Relaxed structures from a DFT study of these cases:
- a 2-atom Mn cluster on bare GaN(10-10)
- a single Mn adatom on bare GaN(10-10)
- a 3-atom Mn cluster on bare GaN(10-10)
- a 4-atom Mn cluster on bare GaN(10-10)
- a 5-atom Mn cluster on bare GaN(10-10)
- a 6-atom Mn cluster on bare GaN(10-10)

They can include metastable forms and reference structures, such as a clean host or a free molecule. Learned potentials proposed many of the starting structures, and made any amorphous part.

A slab (Ga48Mn6N48), relaxed in r2SCAN+rVV10 with the first 48 atoms held:
102
Lattice="10.8451 0 0 -4.9375 9.0948 0 0 0 27.6" pbc="T T F"
N 8.517 0.959 2
N 0.464 2.475 2
N 3.256 3.991 2
N 6.048 5.507 2
N -2.005 7.022 2
N 0.787 8.538 2
Ga 1.319 0.9 2.248
Ga 4.111 2.416 2.248
Ga 6.903 3.932 2.248
Ga -1.15 5.448 2.248
Ga 1.642 6.964 2.248
Ga 4.434 8.479 2.248
Ga 6.825 0.746 2.797
Ga -1.228 2.262 2.797
Ga 1.564 3.778 2.797
Ga 4.356 5.293 2.797
Ga -3.697 6.809 2.797
Ga -0.904 8.325 2.797
N 3.105 0.939 2.882
N 5.898 2.455 2.882
N -2.156 3.97 2.882
N 0.637 5.486 2.882
N 3.429 7.002 2.882
N -4.624 8.518 2.882
N 7.118 0.207 4.729
N -0.935 1.723 4.729
N 1.857 3.238 4.729
N 4.649 4.754 4.729
N -3.404 6.27 4.729
N -0.612 7.786 4.729
Ga -0.011 0.02 4.779
Ga 2.781 1.536 4.779
Ga 5.573 3.052 4.779
Ga -2.48 4.567 4.779
Ga 0.312 6.083 4.779
Ga 3.105 7.599 4.779
N 1.699 0.199 5.649
Ga 8.215 1.514 5.622
N 4.491 1.715 5.649
Ga 0.162 3.03 5.622
N 7.284 3.231 5.649
Ga 2.955 4.546 5.622
N -0.77 4.747 5.649
Ga 5.747 6.062 5.622
N 2.023 6.263 5.649
Ga -2.306 7.578 5.622
N 4.815 7.778 5.649
Ga 0.486 9.093 5.622
Ga 1.384 0.759 7.502
N 8.512 0.958 7.472
Ga 4.176 2.28 7.486
N 0.462 2.481 7.49
Ga 6.981 3.803 7.486
N 3.261 3.997 7.475
Ga -1.068 5.316 7.502
N 6.04 5.506 7.475
Ga 1.717 6.83 7.499
N -2.01 7.027 7.491
Ga 4.505 8.345 7.499
N 0.791 8.541 7.471
Ga 6.816 0.763 8.39
N 3.092 0.96 8.387
Ga 9.59 2.271 8.375
N 5.888 2.472 8.36
Ga 1.573 3.814 8.381
N -2.167 3.992 8.388
Ga 4.343 5.317 8.404
N 0.636 5.519 8.414
Ga 7.113 6.822 8.381
N 3.416 7.026 8.409
Ga -0.897 8.353 8.375
N 6.193 8.536 8.415
N 7.128 0.189 10.214
Ga 5.576 3.046 10.177
N 1.876 3.237 10.249
N 4.646 4.759 10.225
N 7.431 6.253 10.249
N -0.578 7.769 10.248
Ga 2.754 1.499 10.253
N 9.906 1.687 10.252
Ga -2.435 4.571 10.253
Ga 0.337 6.033 10.306
Ga 3.135 7.543 10.263
Ga -4.919 9.068 10.307
Ga 0.093 3.152 10.859
Ga -2.368 7.701 10.858
N 1.707 0.193 11.144
N 4.486 1.718 11.073
N 7.282 3.238 11.073
N -0.77 4.738 11.144
Ga 5.424 0.029 11.207
Ga 8.19 1.532 11.207
N 2.047 6.229 11.239
N 4.829 7.739 11.238
Ga 3.006 4.507 11.296
Ga 5.753 5.998 11.297
Mn 4.188 2.532 12.82
Mn 6.759 3.931 12.819
Mn 1.574 7.392 12.778
Mn 4.113 8.769 12.777
Mn 6.69 0.996 13.633
Mn 5.43 3.316 14.939

A slab (Ga48Mn6N48), relaxed in r2SCAN+rVV10 with the first 48 atoms held:
102
Lattice="10.8451 0 0 -4.9375 9.0948 0 0 0 27.6" pbc="T T F"
N 8.517 0.959 2
N 0.464 2.475 2
N 3.256 3.991 2
N 6.048 5.507 2
N -2.005 7.022 2
N 0.787 8.538 2
Ga 1.319 0.9 2.248
Ga 4.111 2.416 2.248
Ga 6.903 3.932 2.248
Ga -1.15 5.448 2.248
Ga 1.642 6.964 2.248
Ga 4.434 8.479 2.248
Ga 6.825 0.746 2.797
Ga -1.228 2.262 2.797
Ga 1.564 3.778 2.797
Ga 4.356 5.293 2.797
Ga -3.697 6.809 2.797
Ga -0.904 8.325 2.797
N 3.105 0.939 2.882
N 5.898 2.455 2.882
N -2.156 3.97 2.882
N 0.637 5.486 2.882
N 3.429 7.002 2.882
N -4.624 8.518 2.882
N 7.118 0.207 4.729
N -0.935 1.723 4.729
N 1.857 3.238 4.729
N 4.649 4.754 4.729
N -3.404 6.27 4.729
N -0.612 7.786 4.729
Ga -0.011 0.02 4.779
Ga 2.781 1.536 4.779
Ga 5.573 3.052 4.779
Ga -2.48 4.567 4.779
Ga 0.312 6.083 4.779
Ga 3.105 7.599 4.779
N 1.699 0.199 5.649
Ga 8.215 1.514 5.622
N 4.491 1.715 5.649
Ga 0.162 3.03 5.622
N 7.284 3.231 5.649
Ga 2.955 4.546 5.622
N -0.77 4.747 5.649
Ga 5.747 6.062 5.622
N 2.023 6.263 5.649
Ga -2.306 7.578 5.622
N 4.815 7.778 5.649
Ga 0.486 9.093 5.622
Ga 1.4 0.769 7.491
N 8.51 0.95 7.471
Ga 4.198 2.275 7.515
N 0.458 2.478 7.48
Ga 6.965 3.796 7.492
N 3.271 3.998 7.493
Ga -1.079 5.317 7.491
N 6.049 5.509 7.467
Ga 1.716 6.836 7.501
N -2.006 7.023 7.469
Ga 4.502 8.334 7.492
N 0.777 8.548 7.498
Ga 1.558 3.803 8.339
Ga 6.827 0.782 8.405
N 3.085 0.965 8.413
Ga 9.582 2.263 8.369
N 5.894 2.492 8.426
N 8.678 3.981 8.379
Ga 4.379 5.33 8.404
N 0.618 5.505 8.403
Ga 7.136 6.83 8.384
N 3.416 7.023 8.4
Ga -0.944 8.337 8.393
N -4.634 8.542 8.365
N 9.908 1.698 10.215
Ga 8.328 4.536 10.203
N 7.43 6.248 10.177
Ga -4.927 9.073 10.203
N 7.134 0.212 10.257
Ga 2.825 1.494 10.308
Ga 5.596 3.012 10.333
N 1.877 3.217 10.262
N 4.692 4.748 10.28
Ga 0.353 6.102 10.273
Ga 3.099 7.585 10.28
N -0.644 7.761 10.28
Ga 0.09 3.113 10.848
Ga 5.357 0.122 10.878
Ga 2.91 4.698 10.874
N 1.697 0.187 11.14
N -0.774 4.744 11.129
N 2.02 6.267 11.145
N 4.811 7.782 11.101
N 4.495 1.708 11.164
N 7.321 3.205 11.205
Ga 5.779 6.08 11.31
Ga -2.349 7.478 11.272
Ga 8.258 1.451 11.417
Mn 7.257 4.193 12.91
Mn -1.265 5.39 12.935
Mn 4.631 8.737 12.86
Mn 1.324 0.069 13.048
Mn 6.926 6.673 13.604
Mn -2.315 5.697 15.287

A slab (Ga48Mn6N48), relaxed in r2SCAN+rVV10 with the first 48 atoms held:
102
Lattice="10.8451 0 0 -4.9375 9.0948 0 0 0 27.6" pbc="T T F"
N 8.517 0.959 2
N 0.464 2.475 2
N 3.256 3.991 2
N 6.048 5.507 2
N -2.005 7.022 2
N 0.787 8.538 2
Ga 1.319 0.9 2.248
Ga 4.111 2.416 2.248
Ga 6.903 3.932 2.248
Ga -1.15 5.448 2.248
Ga 1.642 6.964 2.248
Ga 4.434 8.479 2.248
Ga 6.825 0.746 2.797
Ga -1.228 2.262 2.797
Ga 1.564 3.778 2.797
Ga 4.356 5.293 2.797
Ga -3.697 6.809 2.797
Ga -0.904 8.325 2.797
N 3.105 0.939 2.882
N 5.898 2.455 2.882
N -2.156 3.97 2.882
N 0.637 5.486 2.882
N 3.429 7.002 2.882
N -4.624 8.518 2.882
N 7.118 0.207 4.729
N -0.935 1.723 4.729
N 1.857 3.238 4.729
N 4.649 4.754 4.729
N -3.404 6.27 4.729
N -0.612 7.786 4.729
Ga -0.011 0.02 4.779
Ga 2.781 1.536 4.779
Ga 5.573 3.052 4.779
Ga -2.48 4.567 4.779
Ga 0.312 6.083 4.779
Ga 3.105 7.599 4.779
N 1.699 0.199 5.649
Ga 8.215 1.514 5.622
N 4.491 1.715 5.649
Ga 0.162 3.03 5.622
N 7.284 3.231 5.649
Ga 2.955 4.546 5.622
N -0.77 4.747 5.649
Ga 5.747 6.062 5.622
N 2.023 6.263 5.649
Ga -2.306 7.578 5.622
N 4.815 7.778 5.649
Ga 0.486 9.093 5.622
Ga 1.396 0.76 7.487
N 8.508 0.964 7.487
Ga 4.193 2.29 7.502
N 0.464 2.466 7.468
Ga 6.967 3.79 7.507
N 3.252 3.997 7.479
Ga -1.079 5.322 7.485
N 6.048 5.505 7.471
Ga 1.726 6.828 7.51
N -2.009 7.027 7.461
Ga 4.501 8.345 7.498
N 0.789 8.54 7.484
Ga 6.806 0.757 8.385
N 3.1 0.961 8.379
Ga -1.219 2.284 8.379
Ga 1.527 3.793 8.373
N 8.682 3.982 8.386
Ga 4.353 5.327 8.366
N 0.616 5.505 8.382
Ga -3.703 6.832 8.38
N 3.424 7.042 8.436
Ga -0.923 8.334 8.384
N -4.638 8.544 8.389
N 5.886 2.475 8.464
Ga 2.769 1.534 10.205
N -0.938 1.728 10.237
N 1.834 3.225 10.22
Ga -2.413 4.569 10.214
N 4.644 4.717 10.223
N -3.381 6.248 10.178
N -0.612 7.746 10.198
Ga 5.896 9.094 10.232
N 7.131 0.212 10.299
Ga 0.345 6.053 10.256
Ga 5.551 3.01 10.354
Ga 3.146 7.575 10.352
Ga 2.857 4.673 10.848
Ga 8.164 1.678 10.917
N 1.702 0.214 11.12
N 2.018 6.269 11.139
Ga 0.465 9.051 11.11
N 4.437 1.687 11.212
N -0.731 4.71 11.158
Ga 5.766 5.998 11.158
Ga -2.305 7.542 11.24
N 4.86 7.783 11.191
N 7.278 3.304 11.269
Ga 0.2 2.97 11.409
Mn 3.736 0.768 12.839
Mn 1.08 0.977 12.921
Mn 7.235 4.688 12.866
Mn -1.119 5.481 12.923
Mn 5.696 7.687 13.002
Mn -2.6 7.575 13.833

A slab (Ga48Mn6N48, net moment 10 μB), relaxed in r2SCAN+rVV10 with the first 48 atoms held:
102
Lattice="10.8451 0 0 -4.9375 9.0948 0 0 0 27.6" pbc="T T F"
N 8.517 0.959 2
N 0.464 2.475 2
N 3.256 3.991 2
N 6.048 5.507 2
N -2.005 7.022 2
N 0.787 8.538 2
Ga 1.319 0.9 2.248
Ga 4.111 2.416 2.248
Ga 6.903 3.932 2.248
Ga -1.15 5.448 2.248
Ga 1.642 6.964 2.248
Ga 4.434 8.479 2.248
Ga 6.825 0.746 2.797
Ga -1.228 2.262 2.797
Ga 1.564 3.778 2.797
Ga 4.356 5.293 2.797
Ga -3.697 6.809 2.797
Ga -0.904 8.325 2.797
N 3.105 0.939 2.882
N 5.898 2.455 2.882
N -2.156 3.97 2.882
N 0.637 5.486 2.882
N 3.429 7.002 2.882
N -4.624 8.518 2.882
N 7.118 0.207 4.729
N -0.935 1.723 4.729
N 1.857 3.238 4.729
N 4.649 4.754 4.729
N -3.404 6.27 4.729
N -0.612 7.786 4.729
Ga -0.011 0.02 4.779
Ga 2.781 1.536 4.779
Ga 5.573 3.052 4.779
Ga -2.48 4.567 4.779
Ga 0.312 6.083 4.779
Ga 3.105 7.599 4.779
N 1.699 0.199 5.649
Ga 8.215 1.514 5.622
N 4.491 1.715 5.649
Ga 0.162 3.03 5.622
N 7.284 3.231 5.649
Ga 2.955 4.546 5.622
N -0.77 4.747 5.649
Ga 5.747 6.062 5.622
N 2.023 6.263 5.649
Ga -2.306 7.578 5.622
N 4.815 7.778 5.649
Ga 0.486 9.093 5.622
Ga 1.413 0.777 7.51
N 8.52 0.944 7.464
Ga 4.17 2.269 7.513
N 0.471 2.485 7.485
Ga 6.965 3.814 7.457
N 3.248 3.987 7.479
Ga -1.055 5.322 7.503
N 6.04 5.518 7.46
Ga 1.696 6.825 7.504
N -2 7.027 7.485
Ga 4.513 8.336 7.492
N 0.769 8.541 7.492
N 8.677 3.965 8.327
Ga 6.837 0.761 8.376
Ga 9.596 2.253 8.369
N 5.909 2.469 8.353
Ga 1.561 3.807 8.395
Ga 4.34 5.326 8.369
Ga 7.127 6.838 8.378
N 3.4 7.031 8.385
Ga -0.932 8.339 8.415
N -4.63 8.556 8.385
N 3.093 0.97 8.488
N 0.622 5.52 8.469
Ga 8.367 4.504 10.129
Ga -0.003 0.044 10.227
N 7.108 0.25 10.243
N 9.877 1.735 10.233
Ga 5.672 3.046 10.162
N 4.671 4.725 10.165
N 7.432 6.219 10.172
Ga 3.076 7.617 10.225
N 1.843 3.213 10.29
N -0.605 7.794 10.325
Ga 2.782 1.498 10.416
Ga 0.334 6.071 10.397
Ga 5.359 0.191 10.915
Ga 0.038 3.175 10.881
Ga 2.981 4.522 11.133
N 4.786 7.828 11.062
N 1.666 0.144 11.238
N 4.536 1.838 11.243
N -0.859 4.764 11.175
Ga 5.697 6.097 11.191
N 2.074 6.268 11.213
Ga -2.32 7.476 11.198
N 7.267 3.321 11.277
Ga 8.218 1.527 11.485
Mn 5.027 3.657 12.637
Mn 7.768 5.004 12.593
Mn 4.314 8.622 12.903
Mn 3.075 6.261 12.986
Mn -3.893 8.373 12.969
Mn 5.618 6.114 13.832

A slab (Ga48Mn6N48), relaxed in PBEsol with the first 48 atoms held:
102
Lattice="10.8451 0 0 -4.9375 9.0948 0 0 0 27.6" pbc="T T F"
N 8.517 0.959 2
N 0.464 2.475 2
N 3.256 3.991 2
N 6.048 5.507 2
N -2.005 7.022 2
N 0.787 8.538 2
Ga 1.319 0.9 2.248
Ga 4.111 2.416 2.248
Ga 6.903 3.932 2.248
Ga -1.15 5.448 2.248
Ga 1.642 6.964 2.248
Ga 4.434 8.479 2.248
Ga 6.825 0.746 2.797
Ga -1.228 2.262 2.797
Ga 1.564 3.778 2.797
Ga 4.356 5.293 2.797
Ga -3.697 6.809 2.797
Ga -0.904 8.325 2.797
N 3.105 0.939 2.882
N 5.898 2.455 2.882
N -2.156 3.97 2.882
N 0.637 5.486 2.882
N 3.429 7.002 2.882
N -4.624 8.518 2.882
N 7.118 0.207 4.729
N -0.935 1.723 4.729
N 1.857 3.238 4.729
N 4.649 4.754 4.729
N -3.404 6.27 4.729
N -0.612 7.786 4.729
Ga -0.011 0.02 4.779
Ga 2.781 1.536 4.779
Ga 5.573 3.052 4.779
Ga -2.48 4.567 4.779
Ga 0.312 6.083 4.779
Ga 3.105 7.599 4.779
N 1.699 0.199 5.649
Ga 8.215 1.514 5.622
N 4.491 1.715 5.649
Ga 0.162 3.03 5.622
N 7.284 3.231 5.649
Ga 2.955 4.546 5.622
N -0.77 4.747 5.649
Ga 5.747 6.062 5.622
N 2.023 6.263 5.649
Ga -2.306 7.578 5.622
N 4.815 7.778 5.649
Ga 0.486 9.093 5.622
Ga 1.396 0.762 7.49
N 8.503 0.964 7.493
Ga 4.198 2.293 7.507
N 0.462 2.466 7.473
Ga 6.965 3.787 7.515
N 3.251 3.997 7.483
Ga -1.078 5.322 7.489
N 6.043 5.502 7.473
Ga 1.728 6.828 7.52
N -2.006 7.029 7.458
Ga 4.494 8.344 7.499
N 0.795 8.543 7.487
Ga 6.807 0.755 8.41
N 3.105 0.962 8.382
Ga -1.223 2.28 8.387
Ga 1.527 3.793 8.381
N -2.161 3.979 8.391
Ga 4.349 5.326 8.378
N 0.616 5.503 8.395
Ga -3.705 6.834 8.368
Ga -0.917 8.333 8.384
N 6.202 8.543 8.386
N 5.887 2.476 8.489
N 3.425 7.046 8.457
Ga 2.779 1.551 10.204
N 1.829 3.228 10.231
Ga -2.407 4.559 10.222
N 4.64 4.712 10.24
N -3.373 6.24 10.158
N -0.604 7.737 10.191
Ga 5.868 9.093 10.227
N 7.124 0.218 10.34
N 9.895 1.73 10.25
Ga 0.354 6.047 10.278
Ga 5.548 3.007 10.389
Ga 3.153 7.581 10.387
Ga 2.85 4.676 10.866
Ga 8.155 1.695 10.957
N 1.703 0.199 11.062
Ga 5.774 5.994 11.141
Ga 0.448 9.036 11.148
N -0.718 4.69 11.187
N 2.021 6.276 11.166
Ga -2.292 7.524 11.217
N 4.88 7.779 11.23
N 4.424 1.685 11.259
N 7.272 3.334 11.321
Ga 0.222 2.918 11.454
Mn 3.639 0.709 12.773
Mn 1.174 0.816 12.834
Mn 7.281 4.805 12.796
Mn -1.299 5.463 12.831
Mn 5.922 7.688 12.918
Mn -2.552 7.559 13.726

A slab (Ga48Mn6N48), relaxed in rev-vdW-DF2 with the first 48 atoms held:
102
Lattice="10.8451 0 0 -4.9375 9.0948 0 0 0 27.6" pbc="T T F"
N 8.517 0.959 2
N 0.464 2.475 2
N 3.256 3.991 2
N 6.048 5.507 2
N -2.005 7.022 2
N 0.787 8.538 2
Ga 1.319 0.9 2.248
Ga 4.111 2.416 2.248
Ga 6.903 3.932 2.248
Ga -1.15 5.448 2.248
Ga 1.642 6.964 2.248
Ga 4.434 8.479 2.248
Ga 6.825 0.746 2.797
Ga -1.228 2.262 2.797
Ga 1.564 3.778 2.797
Ga 4.356 5.293 2.797
Ga -3.697 6.809 2.797
Ga -0.904 8.325 2.797
N 3.105 0.939 2.882
N 5.898 2.455 2.882
N -2.156 3.97 2.882
N 0.637 5.486 2.882
N 3.429 7.002 2.882
N -4.624 8.518 2.882
N 7.118 0.207 4.729
N -0.935 1.723 4.729
N 1.857 3.238 4.729
N 4.649 4.754 4.729
N -3.404 6.27 4.729
N -0.612 7.786 4.729
Ga -0.011 0.02 4.779
Ga 2.781 1.536 4.779
Ga 5.573 3.052 4.779
Ga -2.48 4.567 4.779
Ga 0.312 6.083 4.779
Ga 3.105 7.599 4.779
N 1.699 0.199 5.649
Ga 8.215 1.514 5.622
N 4.491 1.715 5.649
Ga 0.162 3.03 5.622
N 7.284 3.231 5.649
Ga 2.955 4.546 5.622
N -0.77 4.747 5.649
Ga 5.747 6.062 5.622
N 2.023 6.263 5.649
Ga -2.306 7.578 5.622
N 4.815 7.778 5.649
Ga 0.486 9.093 5.622
Ga 1.398 0.758 7.507
N 8.504 0.964 7.507
Ga 4.198 2.289 7.524
N 0.464 2.468 7.487
Ga 6.967 3.784 7.532
N 3.253 4 7.5
Ga -1.076 5.319 7.508
N 6.044 5.504 7.488
Ga 1.73 6.823 7.538
N -2.007 7.029 7.475
Ga 4.497 8.339 7.518
N 0.793 8.542 7.502
Ga 6.809 0.751 8.438
N 3.104 0.961 8.419
Ga -1.219 2.277 8.42
Ga 1.531 3.789 8.416
N 8.683 3.98 8.428
Ga 4.355 5.323 8.416
N 0.615 5.504 8.434
Ga -3.701 6.828 8.409
Ga -0.914 8.327 8.421
N 6.203 8.543 8.422
N 5.886 2.475 8.519
N 3.424 7.044 8.493
N -3.377 6.246 10.216
N -0.606 7.742 10.247
Ga 2.777 1.542 10.255
N -0.939 1.731 10.294
N 1.829 3.228 10.279
Ga -2.413 4.558 10.272
N 4.65 4.721 10.294
Ga 0.349 6.042 10.331
Ga 5.879 9.088 10.275
N 7.122 0.21 10.377
Ga 5.551 3.004 10.43
Ga 3.152 7.573 10.436
Ga 2.86 4.667 10.95
Ga 8.17 1.668 11.029
N 1.7 0.206 11.149
Ga 5.79 5.992 11.244
N 2.017 6.273 11.242
Ga 0.453 9.034 11.224
N 4.421 1.695 11.327
N -0.734 4.703 11.263
Ga -2.293 7.526 11.293
N 4.875 7.788 11.301
N 7.275 3.312 11.376
Ga 0.219 2.93 11.527
Mn 3.677 0.762 12.902
Mn 1.164 0.856 12.938
Mn 7.251 4.693 12.931
Mn -1.3 5.451 12.949
Mn 5.838 7.729 13.045
Mn -2.566 7.57 13.834

A slab (Ga48Mn6N48, net moment 10 μB), relaxed in PBEsol with the first 48 atoms held:
102
Lattice="10.8451 0 0 -4.9375 9.0948 0 0 0 27.6" pbc="T T F"
N 8.517 0.959 2
N 0.464 2.475 2
N 3.256 3.991 2
N 6.048 5.507 2
N -2.005 7.022 2
N 0.787 8.538 2
Ga 1.319 0.9 2.248
Ga 4.111 2.416 2.248
Ga 6.903 3.932 2.248
Ga -1.15 5.448 2.248
Ga 1.642 6.964 2.248
Ga 4.434 8.479 2.248
Ga 6.825 0.746 2.797
Ga -1.228 2.262 2.797
Ga 1.564 3.778 2.797
Ga 4.356 5.293 2.797
Ga -3.697 6.809 2.797
Ga -0.904 8.325 2.797
N 3.105 0.939 2.882
N 5.898 2.455 2.882
N -2.156 3.97 2.882
N 0.637 5.486 2.882
N 3.429 7.002 2.882
N -4.624 8.518 2.882
N 7.118 0.207 4.729
N -0.935 1.723 4.729
N 1.857 3.238 4.729
N 4.649 4.754 4.729
N -3.404 6.27 4.729
N -0.612 7.786 4.729
Ga -0.011 0.02 4.779
Ga 2.781 1.536 4.779
Ga 5.573 3.052 4.779
Ga -2.48 4.567 4.779
Ga 0.312 6.083 4.779
Ga 3.105 7.599 4.779
N 1.699 0.199 5.649
Ga 8.215 1.514 5.622
N 4.491 1.715 5.649
Ga 0.162 3.03 5.622
N 7.284 3.231 5.649
Ga 2.955 4.546 5.622
N -0.77 4.747 5.649
Ga 5.747 6.062 5.622
N 2.023 6.263 5.649
Ga -2.306 7.578 5.622
N 4.815 7.778 5.649
Ga 0.486 9.093 5.622
Ga 1.418 0.781 7.511
N 8.518 0.946 7.469
Ga 4.169 2.264 7.524
N 0.473 2.487 7.49
Ga 6.965 3.814 7.463
N 3.244 3.981 7.48
Ga -1.051 5.32 7.511
N 6.039 5.518 7.456
Ga 1.692 6.824 7.504
N -1.993 7.029 7.488
Ga 4.512 8.339 7.493
N 0.763 8.54 7.498
N 8.676 3.964 8.339
Ga 6.832 0.76 8.383
Ga 9.597 2.255 8.375
N 5.911 2.469 8.368
Ga 1.564 3.804 8.415
Ga 4.336 5.322 8.362
Ga 7.13 6.839 8.367
N 3.398 7.03 8.384
Ga -0.932 8.335 8.44
N -4.627 8.558 8.383
N 3.091 0.967 8.513
N 0.627 5.523 8.486
Ga 8.386 4.511 10.149
Ga 0.018 0.068 10.22
N 9.875 1.74 10.243
Ga 5.671 3.035 10.185
N 4.674 4.715 10.151
N 7.432 6.212 10.155
Ga 3.042 7.615 10.215
N 7.096 0.255 10.255
N 1.849 3.205 10.316
Ga 0.352 6.074 10.424
N -0.612 7.789 10.363
Ga 2.776 1.483 10.457
Ga 5.349 0.197 10.948
Ga 0.04 3.18 10.896
N 4.786 7.829 11.003
Ga 5.697 6.091 11.138
Ga 2.996 4.508 11.166
N -0.846 4.772 11.189
N 2.098 6.267 11.245
Ga -2.329 7.432 11.241
N 1.652 0.116 11.282
N 4.53 1.85 11.286
N 7.267 3.329 11.33
Ga 8.244 1.473 11.52
Mn 5.011 3.727 12.613
Mn 7.634 4.936 12.561
Mn 4.381 8.467 12.782
Mn 3.276 6.303 12.897
Mn -4.054 8.216 12.873
Mn 5.649 5.994 13.643

A slab (Ga48Mn6N48, net moment 10 μB), relaxed in rev-vdW-DF2 with the first 48 atoms held:
102
Lattice="10.8451 0 0 -4.9375 9.0948 0 0 0 27.6" pbc="T T F"
N 8.517 0.959 2
N 0.464 2.475 2
N 3.256 3.991 2
N 6.048 5.507 2
N -2.005 7.022 2
N 0.787 8.538 2
Ga 1.319 0.9 2.248
Ga 4.111 2.416 2.248
Ga 6.903 3.932 2.248
Ga -1.15 5.448 2.248
Ga 1.642 6.964 2.248
Ga 4.434 8.479 2.248
Ga 6.825 0.746 2.797
Ga -1.228 2.262 2.797
Ga 1.564 3.778 2.797
Ga 4.356 5.293 2.797
Ga -3.697 6.809 2.797
Ga -0.904 8.325 2.797
N 3.105 0.939 2.882
N 5.898 2.455 2.882
N -2.156 3.97 2.882
N 0.637 5.486 2.882
N 3.429 7.002 2.882
N -4.624 8.518 2.882
N 7.118 0.207 4.729
N -0.935 1.723 4.729
N 1.857 3.238 4.729
N 4.649 4.754 4.729
N -3.404 6.27 4.729
N -0.612 7.786 4.729
Ga -0.011 0.02 4.779
Ga 2.781 1.536 4.779
Ga 5.573 3.052 4.779
Ga -2.48 4.567 4.779
Ga 0.312 6.083 4.779
Ga 3.105 7.599 4.779
N 1.699 0.199 5.649
Ga 8.215 1.514 5.622
N 4.491 1.715 5.649
Ga 0.162 3.03 5.622
N 7.284 3.231 5.649
Ga 2.955 4.546 5.622
N -0.77 4.747 5.649
Ga 5.747 6.062 5.622
N 2.023 6.263 5.649
Ga -2.306 7.578 5.622
N 4.815 7.778 5.649
Ga 0.486 9.093 5.622
Ga 1.419 0.777 7.531
N 8.515 0.948 7.485
Ga 4.173 2.262 7.543
N 0.468 2.485 7.503
Ga 6.969 3.806 7.488
N 3.245 3.982 7.491
Ga -1.052 5.316 7.528
N 6.042 5.516 7.471
Ga 1.695 6.823 7.522
N -1.995 7.029 7.502
Ga 4.514 8.337 7.509
N 0.764 8.543 7.514
Ga 6.833 0.758 8.421
Ga 9.596 2.253 8.412
N 5.905 2.47 8.418
Ga 1.562 3.8 8.436
N 8.677 3.97 8.385
Ga 4.343 5.315 8.393
Ga 7.134 6.829 8.406
N 3.403 7.029 8.418
N -4.625 8.553 8.418
N 0.627 5.524 8.514
Ga -0.929 8.331 8.469
N 3.093 0.966 8.55
Ga -2.447 4.524 10.216
N 4.668 4.719 10.198
N 7.433 6.221 10.214
Ga 0.016 0.044 10.268
N 7.103 0.243 10.302
N 9.877 1.722 10.286
Ga 5.669 3.042 10.255
N 1.853 3.203 10.341
Ga 3.062 7.601 10.265
N -0.618 7.79 10.408
Ga 2.775 1.48 10.502
Ga 0.349 6.071 10.467
Ga 5.363 0.177 11.039
Ga 0.049 3.157 10.966
N 4.795 7.813 11.094
Ga 2.986 4.516 11.208
Ga 5.708 6.06 11.231
N 7.297 3.276 11.344
N -0.827 4.762 11.252
N 2.09 6.272 11.306
Ga -2.333 7.435 11.316
N 1.644 0.131 11.356
N 4.526 1.843 11.385
Ga 8.256 1.45 11.577
Mn 7.536 4.705 12.713
Mn 4.813 3.557 12.784
Mn 4.358 8.454 12.894
Mn 3.167 6.272 13.036
Mn -4.03 8.279 12.99
Mn 5.582 5.938 13.754
